Relaxed point defects in Sr2La2O5 (Cmcm)

Each is one defect in a periodic cell, named by the atoms that it adds and removes. Nearby atoms may have rearranged, and its site needn't be the most stable one. Unless it was free, the lattice is the bulk crystal's, which may come from another functional.

La in place of one O atom (La21O49Sr20, charge -1), loosely relaxed in r2SCAN:
90
Lattice="-8.8375 -5.9699 0 8.8375 -5.9699 0 0 0 14.9179" pbc="T T T"
Sr -5.304 -5.994 0.041
Sr -1.772 -5.973 0.009
Sr 1.748 -5.96 0.028
Sr 5.314 -5.99 0.018
Sr -0.016 -0.01 0.111
O -1.79 -10.166 0.725
O 1.76 -10.181 0.656
O -3.558 -4.219 0.688
O -0.007 -4.212 0.686
O 3.529 -4.221 0.687
La -3.554 -8.805 1.744
La -0.024 -8.773 1.748
La 3.535 -8.794 1.745
La -1.781 -2.86 1.729
La 1.758 -2.842 1.741
O -5.327 -7.216 2.186
O -1.789 -7.191 2.171
O 1.771 -7.195 2.167
O 5.295 -7.217 2.169
O -0.022 -1.272 2.212
O -0.013 -10.057 3.727
Sr -3.539 -5.829 3.724
Sr -0.01 -5.81 3.736
Sr 3.522 -5.815 3.718
Sr 7.053 -5.825 3.733
O -5.308 -4.094 3.703
O -1.782 -4.088 3.732
O 1.759 -4.087 3.731
O 5.287 -4.091 3.724
Sr -7.079 -5.821 3.762
O -5.325 -7.19 5.28
O -1.793 -7.185 5.266
O 1.765 -7.19 5.261
O 5.322 -7.183 5.27
O -0.007 -1.202 5.306
La -3.557 -8.788 5.702
La -0.023 -8.766 5.722
La 3.552 -8.775 5.67
La -1.768 -2.822 5.724
La 1.756 -2.817 5.722
O 1.784 -10.164 6.733
O -1.792 -10.154 6.766
O -3.557 -4.181 6.768
O -0.008 -4.181 6.759
O 3.532 -4.184 6.773
Sr -0.002 -11.918 7.412
Sr -5.315 -5.971 7.44
Sr 5.313 -5.969 7.449
Sr -1.772 -5.938 7.412
Sr 1.75 -5.934 7.398
O -3.578 -7.717 8.014
O -0.028 -7.653 7.962
O 3.574 -7.7 7.973
O -1.757 -1.779 8.062
O 1.759 -1.783 8.053
La 1.842 -8.983 8.985
La -1.862 -8.987 9.109
La -3.561 -3.17 9.151
La 3.528 -3.17 9.152
La -0.009 -3.075 9.176
O -5.099 -4.864 9.617
O 5.177 -4.776 9.591
O -1.732 -4.716 9.593
O 1.74 -4.73 9.588
La 0.298 -9.954 11.068
O -5.097 -7.958 11.2
O -1.611 -7.853 11.176
O 1.735 -7.87 11.173
O 5.201 -7.935 11.192
Sr -6.677 -6.195 11.222
Sr -3.381 -6.096 11.185
Sr 0.051 -6.054 11.169
Sr 3.494 -6.107 11.178
O 0.061 -1.871 11.193
Sr 6.889 -6.233 11.302
O -5.167 -4.865 12.806
O 5.191 -4.808 12.788
O -1.73 -4.734 12.765
O 1.742 -4.743 12.774
O -0.367 -10.968 12.938
La -3.569 -3.199 13.215
La 3.534 -3.186 13.226
La -0.008 -3.091 13.205
La -1.834 -9.096 13.263
La 1.8 -9.031 13.378
O -3.557 -7.754 14.326
O 3.566 -7.724 14.312
O -1.784 -1.814 14.297
O 1.77 -1.786 14.303
O -0.042 -7.727 14.382

La in place of one O atom (La21O49Sr20, charge +2, atomic moments summing to 0.6 μB), loosely relaxed in r2SCAN:
90
Lattice="-8.8375 -5.9699 0 8.8375 -5.9699 0 0 0 14.9179" pbc="T T T"
Sr 0 -11.898 0.035
Sr -1.876 -5.912 0.168
Sr 1.875 -5.911 0.169
O -1.771 -10.145 0.583
O 1.768 -10.144 0.582
O -3.569 -4.179 0.678
O -0.001 -4.195 0.653
O 3.567 -4.179 0.678
La -3.529 -8.818 1.726
La -0.001 -8.778 1.699
La 3.527 -8.817 1.726
La -1.774 -2.81 1.735
La 1.773 -2.81 1.735
O -5.298 -7.198 2.123
O 5.295 -7.2 2.123
O -0.002 -1.245 2.147
O -1.763 -7.221 2.174
O 1.759 -7.221 2.174
O -0.001 -10.093 3.663
Sr -7.071 -5.846 3.694
Sr -3.569 -5.843 3.681
Sr -0.001 -5.823 3.723
Sr 3.567 -5.843 3.682
Sr 7.069 -5.846 3.693
O -5.327 -4.104 3.71
O -1.791 -4.087 3.723
O 1.786 -4.087 3.721
O 5.324 -4.104 3.71
O -1.76 -7.272 5.212
O 1.762 -7.271 5.212
O -5.297 -7.213 5.282
O 5.298 -7.213 5.28
O 0.001 -1.231 5.29
La 0.002 -8.859 5.631
La -3.534 -8.834 5.697
La 3.537 -8.834 5.697
La -1.758 -2.806 5.693
La 1.761 -2.809 5.694
O -1.75 -10.179 6.819
O 1.752 -10.178 6.819
O -3.58 -4.184 6.779
O -0.001 -4.243 6.754
O 3.581 -4.184 6.776
Sr -1.941 -5.911 7.163
Sr 1.944 -5.913 7.165
Sr -5.343 -6.002 7.432
Sr 5.345 -6.002 7.43
Sr 0.002 -0.016 7.457
O -3.568 -7.762 8.095
O 3.577 -7.757 8.095
O -1.759 -1.826 8.1
O 1.762 -1.826 8.102
La -1.801 -9.203 9.146
La 1.801 -9.192 9.146
La -3.545 -3.135 9.134
La 3.544 -3.139 9.135
La -0.001 -3.166 9.164
O -1.688 -4.943 9.505
O 1.697 -4.933 9.503
O -0.003 -10.77 9.61
La 0.005 -6.703 9.596
O -5.335 -4.754 9.577
O 5.334 -4.755 9.577
O -5.255 -7.884 11.137
O 5.259 -7.883 11.138
O -1.57 -7.716 11.183
O 1.576 -7.708 11.186
Sr -7.066 -6.138 11.154
Sr -3.501 -6.105 11.159
Sr 3.507 -6.103 11.161
Sr 7.072 -6.142 11.16
O 0.003 -1.923 11.161
Sr 0 -6.184 12.458
O -5.311 -4.727 12.729
O 5.31 -4.728 12.729
O -0.001 -10.704 12.769
O -1.834 -4.674 12.873
O 1.832 -4.672 12.875
La -1.789 -9.163 13.196
La 1.788 -9.162 13.195
La -3.555 -3.11 13.189
La 3.554 -3.109 13.189
La -0.001 -3.003 13.24
O -1.764 -1.73 14.25
O -3.501 -7.729 14.253
O -0.001 -7.688 14.276
O 3.5 -7.729 14.251
O 1.763 -1.731 14.251
Sr -5.312 -5.971 14.891
Sr 5.31 -5.971 14.892

La in place of one O atom (La21O49Sr20, charge +4, atomic moments summing to 0.4 μB), loosely relaxed in r2SCAN:
90
Lattice="-8.8375 -5.9699 0 8.8375 -5.9699 0 0 0 14.9179" pbc="T T T"
Sr 0 -11.909 0.023
Sr -1.889 -5.919 0.195
Sr 1.888 -5.918 0.195
O -1.768 -10.142 0.574
O 1.766 -10.141 0.574
O -0.001 -4.202 0.612
O -3.573 -4.178 0.667
O 3.57 -4.178 0.667
La -3.535 -8.82 1.73
La -0.001 -8.771 1.711
La 3.534 -8.821 1.731
La -1.768 -2.82 1.715
La 1.767 -2.82 1.715
O -5.312 -7.204 2.114
O 5.309 -7.204 2.114
O -0.001 -1.251 2.133
O -1.771 -7.232 2.198
O 1.768 -7.233 2.198
O -0.002 -10.105 3.677
Sr -7.069 -5.859 3.654
Sr 7.067 -5.859 3.654
Sr -3.578 -5.845 3.665
Sr -0.001 -5.826 3.728
Sr 3.576 -5.845 3.665
O -5.34 -4.11 3.719
O -1.795 -4.091 3.712
O 1.791 -4.091 3.712
O 5.336 -4.11 3.719
O -1.716 -7.283 5.267
O 1.718 -7.283 5.266
O -5.26 -7.214 5.286
O 5.259 -7.214 5.287
O 0.001 -1.219 5.279
La 0.001 -8.887 5.589
La -1.765 -2.781 5.646
La 1.768 -2.78 5.646
La -3.519 -8.835 5.688
La 3.521 -8.836 5.688
O 0 -4.248 6.732
O -3.576 -4.16 6.782
O 3.578 -4.16 6.78
O -1.75 -10.152 6.9
O 1.751 -10.152 6.901
Sr -1.953 -5.857 7.141
Sr 1.956 -5.857 7.138
Sr 0.001 -11.931 7.424
Sr -5.308 -6.009 7.412
Sr 5.311 -6.007 7.412
O -3.509 -7.776 8.14
O 3.51 -7.775 8.145
O -1.772 -1.787 8.078
O 1.775 -1.788 8.079
La -3.499 -3.105 9.137
La 0.001 -3.056 9.121
La 3.502 -3.107 9.138
La -1.906 -9.327 9.185
La 1.91 -9.33 9.187
O -1.618 -4.899 9.495
O 1.622 -4.894 9.492
O 0.001 -10.685 9.59
O -5.24 -4.776 9.59
O 5.245 -4.775 9.591
La 0.005 -6.547 9.657
O -5.252 -7.896 11.139
O 5.258 -7.897 11.139
O -1.526 -7.673 11.07
O 1.531 -7.672 11.071
O 0.002 -1.906 11.148
Sr -3.508 -6.116 11.176
Sr 3.515 -6.117 11.178
Sr -7.058 -6.178 11.277
Sr 7.063 -6.177 11.276
Sr 0 -6.229 12.526
O -5.347 -4.728 12.722
O 5.346 -4.729 12.722
O -0.001 -10.703 12.765
O -1.845 -4.718 12.855
O 1.844 -4.716 12.855
La -1.789 -9.17 13.234
La 1.787 -9.17 13.234
La -3.557 -3.133 13.2
La 3.556 -3.133 13.199
La -0.001 -3.034 13.22
O -3.493 -7.737 14.234
O 3.492 -7.736 14.23
O -1.764 -1.733 14.198
O 1.763 -1.733 14.196
O -0.001 -7.709 14.316
Sr -5.312 -5.981 14.885
Sr 5.311 -5.981 14.886

Sr in place of one La atom (La39O100Sr41, charge -1), relaxed in r2SCAN:
180
Lattice="7.07 11.9398 0 10.605 -11.9398 0 1.7675 -5.9699 -14.9179" pbc="T T T"
Sr 12.375 -17.861 -14.883
Sr 7.079 -11.94 -14.91
Sr 7.064 0.004 -14.91
Sr 10.605 0.004 -14.911
O 8.837 -10.154 -14.276
O 12.372 -10.163 -14.269
O 15.913 -10.15 -14.274
O 3.596 -4.215 -14.317
O 7.081 -4.192 -14.273
O 10.607 -4.197 -14.27
O 14.132 -4.192 -14.272
O 17.618 -4.215 -14.32
O 8.84 1.778 -14.26
O 12.374 1.774 -14.263
Sr 12.374 -14.765 -13.205
La 7.075 -8.801 -13.199
La 10.608 -8.806 -13.198
La 14.141 -8.806 -13.197
La 5.248 -2.817 -13.198
La 8.823 -2.832 -13.194
La 12.389 -2.834 -13.192
La 15.966 -2.818 -13.197
La 10.609 3.147 -13.194
La 7.071 3.151 -13.197
O 10.518 -13.094 -12.755
O 14.232 -13.093 -12.756
O 5.314 -7.21 -12.768
O 8.843 -7.206 -12.768
O 12.373 -7.207 -12.77
O 15.9 -7.209 -12.768
O 7.086 -1.237 -12.766
O 10.607 -1.237 -12.765
O 14.129 -1.238 -12.766
O 8.842 4.735 -12.758
Sr 8.855 -11.802 -11.201
Sr 12.378 -11.83 -11.249
O 7.072 -10.046 -11.191
O 10.62 -10.04 -11.189
O 14.134 -10.041 -11.188
Sr 3.533 -5.817 -11.185
Sr 7.07 -5.827 -11.194
Sr 10.611 -5.834 -11.192
Sr 14.151 -5.829 -11.196
Sr 17.689 -5.817 -11.183
O 5.311 -4.08 -11.181
O 8.845 -4.086 -11.18
O 12.377 -4.088 -11.18
O 15.91 -4.082 -11.182
Sr 5.297 0.14 -11.203
Sr 8.84 0.139 -11.194
Sr 12.38 0.136 -11.193
O 7.079 1.896 -11.193
O 10.612 1.888 -11.19
O 1.773 -4.122 -11.114
O 10.602 -13.178 -9.606
O 5.309 -7.21 -9.606
O 8.842 -7.21 -9.607
O 12.376 -7.206 -9.606
O 15.909 -7.21 -9.605
O 3.546 -1.238 -9.608
O 7.081 -1.239 -9.604
O 10.61 -1.239 -9.606
O 14.137 -1.241 -9.606
O 8.842 4.716 -9.601
La 7.074 -8.803 -9.185
La 10.611 -8.806 -9.186
La 14.14 -8.805 -9.186
La 1.771 -2.84 -9.211
La 5.302 -2.829 -9.187
La 8.84 -2.832 -9.18
La 12.376 -2.834 -9.18
La 15.914 -2.83 -9.187
La 7.071 3.137 -9.185
La 10.609 3.136 -9.184
O 8.84 -10.171 -8.115
O 12.374 -10.162 -8.098
O 3.546 -4.199 -8.099
O 7.074 -4.198 -8.107
O 10.607 -4.201 -8.104
O 14.141 -4.198 -8.106
O 17.669 -4.199 -8.099
O 5.305 1.772 -8.109
O 8.84 1.771 -8.109
O 12.375 1.77 -8.11
Sr 10.611 -11.942 -7.463
Sr 5.305 -5.967 -7.458
Sr 8.84 -5.972 -7.454
Sr 12.374 -5.972 -7.452
Sr 15.908 -5.968 -7.457
Sr 3.533 -0.001 -7.465
Sr 7.071 0 -7.458
Sr 10.606 -0.003 -7.456
Sr 14.142 -0.001 -7.461
Sr 8.839 5.975 -7.465
O 7.069 -7.741 -6.809
O 10.605 -7.742 -6.807
O 14.142 -7.739 -6.805
O 1.768 -1.762 -6.784
O 5.305 -1.766 -6.799
O 8.84 -1.771 -6.8
O 12.372 -1.771 -6.8
O 15.907 -1.767 -6.802
O 7.072 4.201 -6.805
O 10.607 4.202 -6.805
La 8.839 -9.108 -5.734
La 12.373 -9.109 -5.731
La 3.534 -3.134 -5.738
La 7.071 -3.138 -5.732
La 10.605 -3.147 -5.725
La 14.141 -3.137 -5.732
La 17.676 -3.134 -5.737
La 5.302 2.836 -5.733
La 8.838 2.839 -5.734
La 12.374 2.836 -5.733
O 10.602 -10.704 -5.309
O 5.304 -4.731 -5.305
O 8.834 -4.733 -5.304
O 12.374 -4.732 -5.303
O 15.905 -4.73 -5.304
O 3.539 1.237 -5.315
O 7.071 1.243 -5.31
O 10.603 1.242 -5.31
O 14.137 1.239 -5.316
O 8.837 7.207 -5.308
O 8.821 -7.861 -3.743
O 12.385 -7.859 -3.739
Sr 7.068 -6.111 -3.72
Sr 10.603 -6.136 -3.683
Sr 14.138 -6.108 -3.72
O 3.533 -1.887 -3.726
O 7.067 -1.88 -3.732
O 10.602 -1.881 -3.731
O 14.139 -1.882 -3.731
O 17.672 -1.885 -3.728
Sr 1.765 -0.136 -3.726
Sr 5.297 -0.133 -3.729
Sr 8.834 -0.133 -3.725
Sr 12.372 -0.133 -3.728
Sr 15.907 -0.133 -3.722
O 5.308 4.089 -3.732
O 8.835 4.09 -3.73
O 12.363 4.087 -3.733
Sr 7.068 5.842 -3.718
Sr 10.603 5.838 -3.723
O 10.606 -10.709 -2.152
O 8.831 -4.719 -2.155
O 12.378 -4.715 -2.155
O 3.555 1.233 -2.168
O 7.074 1.243 -2.153
O 10.599 1.243 -2.153
O 14.118 1.234 -2.168
O 5.297 -4.729 -2.148
O 5.306 7.216 -2.146
O 8.836 7.216 -2.146
La 8.841 -9.109 -1.709
La 12.369 -9.108 -1.708
La 3.534 -3.133 -1.717
La 7.068 -3.133 -1.722
La 10.606 -3.133 -1.724
La 14.143 -3.13 -1.718
La 5.298 2.838 -1.72
La 8.837 2.84 -1.72
La 12.376 2.837 -1.718
La 7.069 8.823 -1.711
O 10.606 -7.682 -0.779
O 7.068 -7.726 -0.671
O 5.307 -1.77 -0.655
O 8.838 -1.763 -0.658
O 12.365 -1.77 -0.659
O 15.912 -1.76 -0.651
O 3.538 4.216 -0.671
O 7.071 4.209 -0.656
O 10.603 4.208 -0.655
O 1.768 -1.766 -0.648
Sr 8.847 -5.976 -0.002
Sr 12.366 -5.974 -0.003
Sr 3.543 0.012 -0.003
Sr 7.072 0.006 0
Sr 10.605 0.005 -0.001
Sr 14.134 0.011 -0.003
